Relaxed structures from a DFT study of CoSi2 (Fm-3m); fluorite-type structure, in biaxial tension in (111)

They can include metastable forms, forms that only their symmetry keeps from distorting, and reference structures, such as a clean host or a free molecule. Many lattices were held, and may come from another functional.

The crystal (CoSi2), relaxed in r2SCAN with its biaxial tensile strain held at 0.8% and its other strains free:
{"group": "R-3m", "cell": {"a": 3.787, "c": 9.147}, "sites": [["Co", "3a", 0, 0, 0], ["Si", "6c", 0, 0, 0.2514]]}

The crystal (CoSi2), relaxed in r2SCAN with its biaxial tensile strain held at 2% and its other strains free:
{"group": "R-3m", "cell": {"a": 3.832, "c": 9.073}, "sites": [["Co", "3a", 0, 0, 0], ["Si", "6c", 0, 0, 0.2535]]}

The crystal (CoSi2), relaxed in r2SCAN with its biaxial tensile strain held at 4% and its other strains free:
{"group": "R-3m", "cell": {"a": 3.907, "c": 8.965}, "sites": [["Co", "3a", 0, 0, 0], ["Si", "6c", 0, 0, 0.2566]]}

The crystal (CoSi2), relaxed in r2SCAN with its biaxial tensile strain held at 6% and its other strains free:
{"group": "R-3m", "cell": {"a": 3.982, "c": 8.879}, "sites": [["Co", "3a", 0, 0, 0], ["Si", "6c", 0, 0, 0.2594]]}

The crystal (CoSi2), relaxed in r2SCAN with its biaxial tensile strain held at 8% and its other strains free:
{"group": "R-3m", "cell": {"a": 4.057, "c": 8.805}, "sites": [["Co", "3a", 0, 0, 0], ["Si", "6c", 0, 0, 0.2616]]}

The crystal (CoSi2), relaxed in r2SCAN with its biaxial tensile strain held at 10% and its other strains free:
{"group": "R-3m", "cell": {"a": 4.132, "c": 8.746}, "sites": [["Co", "3a", 0, 0, 0], ["Si", "6c", 0, 0, 0.2637]]}

The crystal (CoSi2), relaxed in r2SCAN with its biaxial tensile strain held at 12% and its other strains free:
{"group": "R-3m", "cell": {"a": 4.207, "c": 8.7}, "sites": [["Co", "3a", 0, 0, 0], ["Si", "6c", 0, 0, 0.265]]}

The crystal (CoSi2), relaxed in r2SCAN with its biaxial tensile strain held at 14% and its other strains free:
{"group": "R-3m", "cell": {"a": 4.283, "c": 8.667}, "sites": [["Co", "3a", 0, 0, 0], ["Si", "6c", 0, 0, 0.2655]]}

The crystal (CoSi2), relaxed in r2SCAN with its biaxial tensile strain held at 16% and its other strains free:
{"group": "R-3m", "cell": {"a": 4.358, "c": 8.623}, "sites": [["Co", "3a", 0, 0, 0], ["Si", "6c", 0, 0, 0.2664]]}

The crystal (CoSi2), relaxed in r2SCAN with its biaxial tensile strain held at 20% and its other strains free:
{"group": "R-3m", "cell": {"a": 4.508, "c": 8.515}, "sites": [["Co", "3a", 0, 0, 0], ["Si", "6c", 0, 0, 0.2689]]}

The crystal (CoSi2), relaxed in r2SCAN with its biaxial tensile strain held at 22% and its other strains free:
{"group": "R-3m", "cell": {"a": 4.583, "c": 8.44}, "sites": [["Co", "3a", 0, 0, 0], ["Si", "6c", 0, 0, 0.271]]}

The crystal (CoSi2), relaxed in r2SCAN with its biaxial tensile strain held at 24% and its other strains free:
{"group": "R-3m", "cell": {"a": 4.658, "c": 8.365}, "sites": [["Co", "3a", 0, 0, 0], ["Si", "6c", 0, 0, 0.2729]]}

The crystal (CoSi2), relaxed in r2SCAN with its biaxial tensile strain held at 18% and its other strains free:
{"group": "R-3m", "cell": {"a": 4.433, "c": 8.576}, "sites": [["Co", "3a", 0, 0, 0], ["Si", "6c", 0, 0, 0.2674]]}

The crystal (CoSi2), relaxed in PBEsol with its biaxial tensile strain held at 0.8% and its other strains free:
{"group": "R-3m", "cell": {"a": 3.788, "c": 9.149}, "sites": [["Co", "3a", 0, 0, 0], ["Si", "6c", 0, 0, 0.2514]]}

The crystal (CoSi2), relaxed in PBEsol with its biaxial tensile strain held at 2% and its other strains free:
{"group": "R-3m", "cell": {"a": 3.833, "c": 9.069}, "sites": [["Co", "3a", 0, 0, 0], ["Si", "6c", 0, 0, 0.2535]]}

The crystal (CoSi2), relaxed in PBEsol with its biaxial tensile strain held at 4% and its other strains free:
{"group": "R-3m", "cell": {"a": 3.908, "c": 8.951}, "sites": [["Co", "3a", 0, 0, 0], ["Si", "6c", 0, 0, 0.2568]]}

The crystal (CoSi2), relaxed in PBEsol with its biaxial tensile strain held at 6% and its other strains free:
{"group": "R-3m", "cell": {"a": 3.984, "c": 8.858}, "sites": [["Co", "3a", 0, 0, 0], ["Si", "6c", 0, 0, 0.2595]]}

The crystal (CoSi2), relaxed in PBEsol with its biaxial tensile strain held at 8% and its other strains free:
{"group": "R-3m", "cell": {"a": 4.059, "c": 8.78}, "sites": [["Co", "3a", 0, 0, 0], ["Si", "6c", 0, 0, 0.2619]]}

The crystal (CoSi2), relaxed in PBEsol with its biaxial tensile strain held at 10% and its other strains free:
{"group": "R-3m", "cell": {"a": 4.134, "c": 8.716}, "sites": [["Co", "3a", 0, 0, 0], ["Si", "6c", 0, 0, 0.2637]]}

The crystal (CoSi2), relaxed in PBEsol with its biaxial tensile strain held at 12% and its other strains free:
{"group": "R-3m", "cell": {"a": 4.209, "c": 8.665}, "sites": [["Co", "3a", 0, 0, 0], ["Si", "6c", 0, 0, 0.265]]}

The crystal (CoSi2), relaxed in PBEsol with its biaxial tensile strain held at 14% and its other strains free:
{"group": "R-3m", "cell": {"a": 4.284, "c": 8.615}, "sites": [["Co", "3a", 0, 0, 0], ["Si", "6c", 0, 0, 0.2661]]}

The crystal (CoSi2), relaxed in PBEsol with its biaxial tensile strain held at 16% and its other strains free:
{"group": "R-3m", "cell": {"a": 4.359, "c": 8.539}, "sites": [["Co", "3a", 0, 0, 0], ["Si", "6c", 0, 0, 0.2682]]}

The crystal (CoSi2), relaxed in PBEsol with its biaxial tensile strain held at 18% and its other strains free:
{"group": "R-3m", "cell": {"a": 4.435, "c": 8.429}, "sites": [["Co", "3a", 0, 0, 0], ["Si", "6c", 0, 0, 0.2716]]}

The crystal (CoSi2), relaxed in PBEsol with its biaxial tensile strain held at 22% and its other strains free:
{"group": "R-3m", "cell": {"a": 4.585, "c": 8.235}, "sites": [["Co", "3a", 0, 0, 0], ["Si", "6c", 0, 0, 0.2769]]}

The crystal (CoSi2), relaxed in PBEsol with its biaxial tensile strain held at 24% and its other strains free:
{"group": "R-3m", "cell": {"a": 4.66, "c": 6.988}, "sites": [["Co", "3a", 0, 0, 0], ["Si", "6c", 0, 0, 0.3273]]}

The crystal (CoSi2), relaxed in PBEsol with its biaxial tensile strain held at 20% and its other strains free:
{"group": "R-3m", "cell": {"a": 4.51, "c": 8.346}, "sites": [["Co", "3a", 0, 0, 0], ["Si", "6c", 0, 0, 0.2738]]}

The crystal (CoSi2), relaxed in RPBE with its biaxial tensile strain held at 0.8% and its other strains free:
{"group": "R-3m", "cell": {"a": 3.839, "c": 9.272}, "sites": [["Co", "3a", 0, 0, 0], ["Si", "6c", 0, 0, 0.2514]]}

The crystal (CoSi2), relaxed in RPBE with its biaxial tensile strain held at 2% and its other strains free:
{"group": "R-3m", "cell": {"a": 3.885, "c": 9.194}, "sites": [["Co", "3a", 0, 0, 0], ["Si", "6c", 0, 0, 0.2536]]}

The crystal (CoSi2), relaxed in RPBE with its biaxial tensile strain held at 4% and its other strains free:
{"group": "R-3m", "cell": {"a": 3.961, "c": 9.083}, "sites": [["Co", "3a", 0, 0, 0], ["Si", "6c", 0, 0, 0.2568]]}

The crystal (CoSi2), relaxed in RPBE with its biaxial tensile strain held at 6% and its other strains free:
{"group": "R-3m", "cell": {"a": 4.037, "c": 8.993}, "sites": [["Co", "3a", 0, 0, 0], ["Si", "6c", 0, 0, 0.2597]]}

The crystal (CoSi2), relaxed in RPBE with its biaxial tensile strain held at 8% and its other strains free:
{"group": "R-3m", "cell": {"a": 4.113, "c": 8.924}, "sites": [["Co", "3a", 0, 0, 0], ["Si", "6c", 0, 0, 0.2618]]}

The crystal (CoSi2), relaxed in RPBE with its biaxial tensile strain held at 10% and its other strains free:
{"group": "R-3m", "cell": {"a": 4.189, "c": 8.868}, "sites": [["Co", "3a", 0, 0, 0], ["Si", "6c", 0, 0, 0.2636]]}

The crystal (CoSi2), relaxed in RPBE with its biaxial tensile strain held at 12% and its other strains free:
{"group": "R-3m", "cell": {"a": 4.265, "c": 8.825}, "sites": [["Co", "3a", 0, 0, 0], ["Si", "6c", 0, 0, 0.2645]]}

The crystal (CoSi2), relaxed in RPBE with its biaxial tensile strain held at 14% and its other strains free:
{"group": "R-3m", "cell": {"a": 4.342, "c": 8.785}, "sites": [["Co", "3a", 0, 0, 0], ["Si", "6c", 0, 0, 0.2652]]}

The crystal (CoSi2), relaxed in RPBE with its biaxial tensile strain held at 16% and its other strains free:
{"group": "R-3m", "cell": {"a": 4.418, "c": 8.723}, "sites": [["Co", "3a", 0, 0, 0], ["Si", "6c", 0, 0, 0.2668]]}

The crystal (CoSi2), relaxed in RPBE with its biaxial tensile strain held at 18% and its other strains free:
{"group": "R-3m", "cell": {"a": 4.494, "c": 8.643}, "sites": [["Co", "3a", 0, 0, 0], ["Si", "6c", 0, 0, 0.2692]]}

The crystal (CoSi2), relaxed in RPBE with its biaxial tensile strain held at 22% and its other strains free:
{"group": "R-3m", "cell": {"a": 4.646, "c": 8.452}, "sites": [["Co", "3a", 0, 0, 0], ["Si", "6c", 0, 0, 0.2745]]}

The crystal (CoSi2), relaxed in RPBE with its biaxial tensile strain held at 24% and its other strains free:
{"group": "R-3m", "cell": {"a": 4.722, "c": 8.335}, "sites": [["Co", "3a", 0, 0, 0], ["Si", "6c", 0, 0, 0.2776]]}

The crystal (CoSi2), relaxed in RPBE with its biaxial tensile strain held at 20% and its other strains free:
{"group": "R-3m", "cell": {"a": 4.57, "c": 8.547}, "sites": [["Co", "3a", 0, 0, 0], ["Si", "6c", 0, 0, 0.2718]]}
